Relaxed structures from a DFT study of SiClCH3 adsorbed on W(110)

They can include metastable forms and reference structures, such as a clean host or a free molecule. Learned potentials proposed many of the starting structures, and made any amorphous part.

A slab (CClH3SiW64), relaxed in rev-vdW-DF2 with the first 32 atoms held:
70
Lattice="10.9878 0 0 -3.6626 10.3594 0 0 0 25" pbc="T T F"
W 0 0 6
W 2.747 0 6
W 5.494 0 6
W 8.241 0 6
W -0.916 2.59 6
W 1.831 2.59 6
W 4.578 2.59 6
W 7.325 2.59 6
W -1.831 5.18 6
W 0.916 5.18 6
W 3.663 5.18 6
W 6.41 5.18 6
W -2.747 7.769 6
W 0 7.769 6
W 2.747 7.769 6
W 5.494 7.769 6
W 0.916 1.295 8.243
W 3.663 1.295 8.243
W 6.41 1.295 8.243
W 9.156 1.295 8.243
W 0 3.885 8.243
W 2.747 3.885 8.243
W 5.494 3.885 8.243
W 8.241 3.885 8.243
W -0.916 6.475 8.243
W 1.831 6.475 8.243
W 4.578 6.475 8.243
W 7.325 6.475 8.243
W -1.831 9.064 8.243
W 0.916 9.064 8.243
W 3.663 9.064 8.243
W 6.41 9.064 8.243
W 2.742 0.002 10.485
W 8.233 0.001 10.487
W 10.978 0.012 10.511
W -0.9 2.609 10.475
W 1.835 2.592 10.496
W 4.593 2.577 10.489
W 7.333 2.585 10.502
W -1.83 5.189 10.488
W 0.914 5.191 10.476
W 3.667 5.17 10.489
W 6.41 5.179 10.484
W 2.732 7.746 10.452
W -0.012 7.773 10.487
W 5.489 7.77 10.496
W 8.227 7.783 10.491
W 1.831 10.353 10.494
W 2.768 3.89 12.641
W 1.829 6.476 12.629
W 0.997 1.258 12.684
W 3.69 1.3 12.655
W 6.444 1.288 12.739
W 9.186 1.374 12.715
W -0.018 3.916 12.665
W 5.504 3.866 12.663
W 8.185 3.938 12.651
W -0.928 6.466 12.654
W 4.584 6.46 12.66
W 7.307 6.5 12.66
W 3.608 8.99 12.653
W -1.865 9.07 12.66
W 0.894 9.069 12.651
W 6.37 9.067 12.719
Si 4.491 10.333 14.492
Cl -0.234 2.267 14.599
C 8.282 0.025 16.372
H 9.339 0.018 16.678
H 7.808 0.94 16.755
H 4.117 9.509 16.807

A slab (CClH3SiW64), relaxed in rev-vdW-DF2 with the first 32 atoms held:
70
Lattice="10.9878 0 0 -3.6626 10.3594 0 0 0 25" pbc="T T F"
W 0 0 6
W 2.747 0 6
W 5.494 0 6
W 8.241 0 6
W -0.916 2.59 6
W 1.831 2.59 6
W 4.578 2.59 6
W 7.325 2.59 6
W -1.831 5.18 6
W 0.916 5.18 6
W 3.663 5.18 6
W 6.41 5.18 6
W -2.747 7.769 6
W 0 7.769 6
W 2.747 7.769 6
W 5.494 7.769 6
W 0.916 1.295 8.243
W 3.663 1.295 8.243
W 6.41 1.295 8.243
W 9.156 1.295 8.243
W 0 3.885 8.243
W 2.747 3.885 8.243
W 5.494 3.885 8.243
W 8.241 3.885 8.243
W -0.916 6.475 8.243
W 1.831 6.475 8.243
W 4.578 6.475 8.243
W 7.325 6.475 8.243
W -1.831 9.064 8.243
W 0.916 9.064 8.243
W 3.663 9.064 8.243
W 6.41 9.064 8.243
W 2.75 -0.001 10.504
W 5.505 0.004 10.476
W -0.908 2.588 10.497
W 1.844 2.608 10.45
W 4.587 2.59 10.488
W 7.34 2.579 10.498
W 0.907 5.189 10.492
W 3.66 5.181 10.486
W 6.412 5.171 10.488
W 9.157 5.168 10.476
W -2.745 7.767 10.504
W -0.015 7.78 10.511
W 2.735 7.775 10.492
W 5.481 7.752 10.451
W -3.66 10.358 10.492
W 4.582 10.353 10.497
W 3.684 1.307 12.646
W 2.747 3.877 12.641
W 4.586 6.478 12.641
W 7.321 6.451 12.646
W 6.431 1.281 12.653
W 9.179 1.279 12.734
W 0.974 1.367 12.659
W -0.003 3.91 12.659
W 5.504 3.878 12.657
W 8.261 3.869 12.654
W 1.882 6.439 12.654
W -0.924 6.467 12.69
W 6.361 8.986 12.659
W 0.92 9.075 12.69
W 3.637 9.059 12.659
W -1.914 9.123 12.764
Si 10.958 0.022 14.48
Cl -0.531 8.145 14.615
C 10.97 0.011 16.365
H 0.977 0.292 16.738
H 10.233 0.733 16.744
H 7.049 9.369 16.739

A slab (CClH3SiW64), relaxed in rev-vdW-DF2 with the first 32 atoms held:
70
Lattice="10.9878 0 0 -3.6626 10.3594 0 0 0 25" pbc="T T F"
W 0 0 6
W 2.747 0 6
W 5.494 0 6
W 8.241 0 6
W -0.916 2.59 6
W 1.831 2.59 6
W 4.578 2.59 6
W 7.325 2.59 6
W -1.831 5.18 6
W 0.916 5.18 6
W 3.663 5.18 6
W 6.41 5.18 6
W -2.747 7.769 6
W 0 7.769 6
W 2.747 7.769 6
W 5.494 7.769 6
W 0.916 1.295 8.243
W 3.663 1.295 8.243
W 6.41 1.295 8.243
W 9.156 1.295 8.243
W 0 3.885 8.243
W 2.747 3.885 8.243
W 5.494 3.885 8.243
W 8.241 3.885 8.243
W -0.916 6.475 8.243
W 1.831 6.475 8.243
W 4.578 6.475 8.243
W 7.325 6.475 8.243
W -1.831 9.064 8.243
W 0.916 9.064 8.243
W 3.663 9.064 8.243
W 6.41 9.064 8.243
W 0.004 0.003 10.496
W 8.256 0.019 10.474
W -0.917 2.601 10.476
W 1.836 2.58 10.489
W 4.579 2.59 10.484
W 7.326 2.599 10.488
W 0.901 5.156 10.452
W 3.657 5.18 10.496
W 6.396 5.193 10.491
W 9.144 5.183 10.487
W -0.001 7.763 10.494
W 2.739 7.771 10.487
W 5.484 7.782 10.511
W 8.236 7.771 10.485
W -0.901 10.346 10.489
W 1.839 10.354 10.502
W 0.937 1.301 12.641
W -0.002 3.886 12.629
W 3.673 1.276 12.663
W 6.353 1.348 12.651
W 9.138 1.326 12.665
W 2.753 3.871 12.66
W 5.476 3.91 12.66
W 8.229 3.876 12.654
W 1.777 6.4 12.653
W -0.937 6.479 12.651
W 4.539 6.477 12.719
W 7.291 6.48 12.66
W 6.491 9.028 12.684
W -1.804 9.069 12.656
W 0.95 9.058 12.739
W 3.692 9.144 12.714
Si 2.661 7.744 14.492
Cl 5.259 10.036 14.599
C 2.796 7.797 16.371
H 3.852 7.754 16.674
H 2.264 6.942 16.811
H 2.356 8.73 16.752

A slab (CClH3SiW64), relaxed in rev-vdW-DF2 with the first 32 atoms held:
70
Lattice="10.9878 0 0 -3.6626 10.3594 0 0 0 25" pbc="T T F"
W 0 0 6
W 2.747 0 6
W 5.494 0 6
W 8.241 0 6
W -0.916 2.59 6
W 1.831 2.59 6
W 4.578 2.59 6
W 7.325 2.59 6
W -1.831 5.18 6
W 0.916 5.18 6
W 3.663 5.18 6
W 6.41 5.18 6
W -2.747 7.769 6
W 0 7.769 6
W 2.747 7.769 6
W 5.494 7.769 6
W 0.916 1.295 8.243
W 3.663 1.295 8.243
W 6.41 1.295 8.243
W 9.156 1.295 8.243
W 0 3.885 8.243
W 2.747 3.885 8.243
W 5.494 3.885 8.243
W 8.241 3.885 8.243
W -0.916 6.475 8.243
W 1.831 6.475 8.243
W 4.578 6.475 8.243
W 7.325 6.475 8.243
W -1.831 9.064 8.243
W 0.916 9.064 8.243
W 3.663 9.064 8.243
W 6.41 9.064 8.243
W 5.49 0.004 10.495
W 8.24 0 10.485
W -0.909 2.585 10.489
W 1.842 2.595 10.492
W 4.594 2.607 10.457
W 7.33 2.587 10.488
W -1.829 5.174 10.488
W 0.917 5.179 10.485
W 3.659 5.182 10.492
W 6.414 5.188 10.492
W -0.004 7.775 10.492
W 2.74 7.773 10.49
W 5.487 7.768 10.49
W 8.239 7.768 10.491
W -3.66 10.355 10.493
W -0.925 10.356 10.491
W 5.487 3.875 12.641
W -0.911 6.446 12.633
W 7.318 6.46 12.649
W 6.385 9.062 12.65
W 0.901 1.285 12.693
W 3.702 1.303 12.686
W 6.421 1.29 12.661
W 9.162 1.29 12.661
W 0.003 3.869 12.655
W 2.735 3.885 12.655
W 8.24 3.877 12.657
W 1.822 6.484 12.657
W 4.573 6.472 12.658
W -1.861 9.039 12.721
W 0.929 9.078 12.671
W 3.659 9.067 12.657
Si 2.5 0.434 14.67
H -1.718 8.183 14.722
C -1.426 9.046 15.4
H -0.498 8.696 15.877
H -2.242 9.11 16.134
Cl 2.07 1.623 16.366
